Relaxed structures: R-3 ZnPdF6(01-12) on R-3 ZnSnF6(01-12)

1 cell of ZnPdF6(01-12) on 1 of ZnSnF6(01-12), with [2-1-10] along [2-1-10]; the film is strained by +2.8% and +2.6% in the plane and −0.6% along its normal. The learned potential PET-MAD placed the film on the substrate, for up to three pairs of terminations. DFT then relaxed up to 6 Å on each side of the interface, with the rest of the substrate held and the rest of the film rigid, and the same atoms of each slab alone.

The interface (66 F, 6 Pd, 5 Sn and 11 Zn atoms), relaxed in r2SCAN+rVV10:
88
Lattice="5 0 0 0 5.4848 0 0 0 53.76" pbc="T T F"
F 3.209 4.758 6.9
F 0.847 0.159 8.209
F 1.49 2.898 8.152
Sn 2.477 4.571 8.644
Zn 0.012 1.805 8.844
F 3.369 0.788 9.238
F 4.037 3.456 9.226
F 1.826 4.374 10.517
F 0.788 1.616 10.66
F 3.407 2.421 11.898
F 4.126 5.192 11.893
Sn 0 1.39 12.449
Zn 2.5 4.132 12.449
F 1.609 0.372 12.991
F 0.87 3.082 12.996
F 4.261 1.165 14.272
F 3.239 3.894 14.308
F 1.63 1.977 15.584
F 0.891 4.687 15.589
Zn 0 0.927 16.131
Sn 2.5 3.669 16.131
F 4.109 2.651 16.672
F 3.37 5.361 16.678
F 0.739 0.689 17.99
F 1.761 3.444 17.953
F 3.391 1.481 19.271
F 4.13 4.256 19.266
Sn 4.996 0.461 19.806
Zn 2.495 3.204 19.804
F 1.599 4.925 20.344
F 0.869 2.145 20.352
F 4.278 0.236 21.632
F 3.217 2.964 21.666
F 1.617 1.06 22.973
F 0.891 3.774 22.978
Zn 4.988 0.008 23.511
Sn 2.498 2.75 23.489
F 4.107 1.738 24.017
F 3.36 4.441 24.022
F 1.789 2.51 25.316
F 0.737 5.246 25.37
F 3.458 0.598 26.605
F 4.113 3.413 26.616
Pd 4.996 5.048 27.13
Zn 2.49 2.305 27.155
F 0.871 1.196 27.653
F 1.534 4.023 27.668
F 4.251 4.841 28.891
F 3.256 2.101 28.972
F 1.639 0.23 30.204
F 0.955 2.891 30.19
Pd 2.502 1.873 30.722
Zn 4.997 4.617 30.711
F 3.355 3.527 31.235
F 4.055 0.857 31.258
F 1.732 1.626 32.462
F 0.758 4.381 32.525
F 3.436 5.148 33.742
F 4.146 2.491 33.753
Zn 2.5 1.399 34.275
Pd 0 4.143 34.278
F 0.855 0.312 34.798
F 1.555 3.127 34.821
F 4.231 3.896 36.025
F 3.258 1.166 36.088
F 0.936 1.933 37.304
F 1.646 4.761 37.316
Pd 2.5 0.928 37.841
Zn 0 3.669 37.838
F 3.355 2.582 38.361
F 4.055 5.397 38.384
F 1.732 0.681 39.588
F 0.758 3.436 39.651
F 4.146 1.546 40.879
F 3.436 4.203 40.867
Zn 2.512 0.452 41.427
Pd 4.995 3.199 41.393
F 0.865 4.84 41.936
F 1.533 2.169 41.955
F 4.198 2.969 43.126
F 3.232 0.241 43.258
F 1.015 1.171 44.636
F 1.595 3.912 44.62
Zn 4.966 2.822 44.911
Pd 2.536 0.06 45.099
F 3.498 1.677 45.595
F 4.058 4.441 45.581
F 1.879 5.381 46.827

The strained slab of R-3 ZnPdF6(01-12) alone (36 F, 6 Pd and 6 Zn atoms), relaxed in r2SCAN+rVV10:
48
Lattice="5 0 0 0 5.4848 0 0 0 34.56" pbc="T T F"
F 0.609 5.162 6.512
F 3.438 0.605 7.779
F 4.014 3.384 7.758
Pd 4.967 4.999 8.249
Zn 2.539 2.24 8.444
F 0.904 1.149 8.712
F 1.497 3.901 8.699
F 4.284 4.81 10.086
F 3.315 2.08 10.224
F 1.646 0.227 11.411
F 0.983 2.884 11.389
Zn 0 4.605 11.909
Pd 2.516 1.859 11.953
F 4.062 0.844 12.482
F 3.363 3.514 12.459
F 1.739 1.613 13.686
F 0.766 4.368 13.749
F 4.153 2.477 14.977
F 3.444 5.135 14.965
Zn 2.508 1.386 15.499
Pd 0.008 4.13 15.502
F 0.863 0.299 16.022
F 1.562 3.114 16.045
F 4.239 3.882 17.249
F 3.266 1.153 17.312
F 0.944 1.92 18.528
F 1.653 4.747 18.54
Pd 2.508 0.915 19.065
Zn 0.008 3.656 19.061
F 3.363 2.569 19.585
F 4.062 5.384 19.607
F 1.739 0.668 20.812
F 0.766 3.423 20.875
F 4.153 1.532 22.102
F 3.444 4.19 22.091
Pd 0.003 3.185 22.617
Zn 2.52 0.438 22.651
F 1.541 2.156 23.179
F 0.872 4.826 23.159
F 4.205 2.956 24.349
F 3.24 0.228 24.482
F 1.603 3.898 25.843
F 1.023 1.158 25.859
Zn 4.974 2.808 26.134
Pd 2.543 0.047 26.323
F 3.505 1.663 26.818
F 4.066 4.427 26.805
F 1.887 5.368 28.05
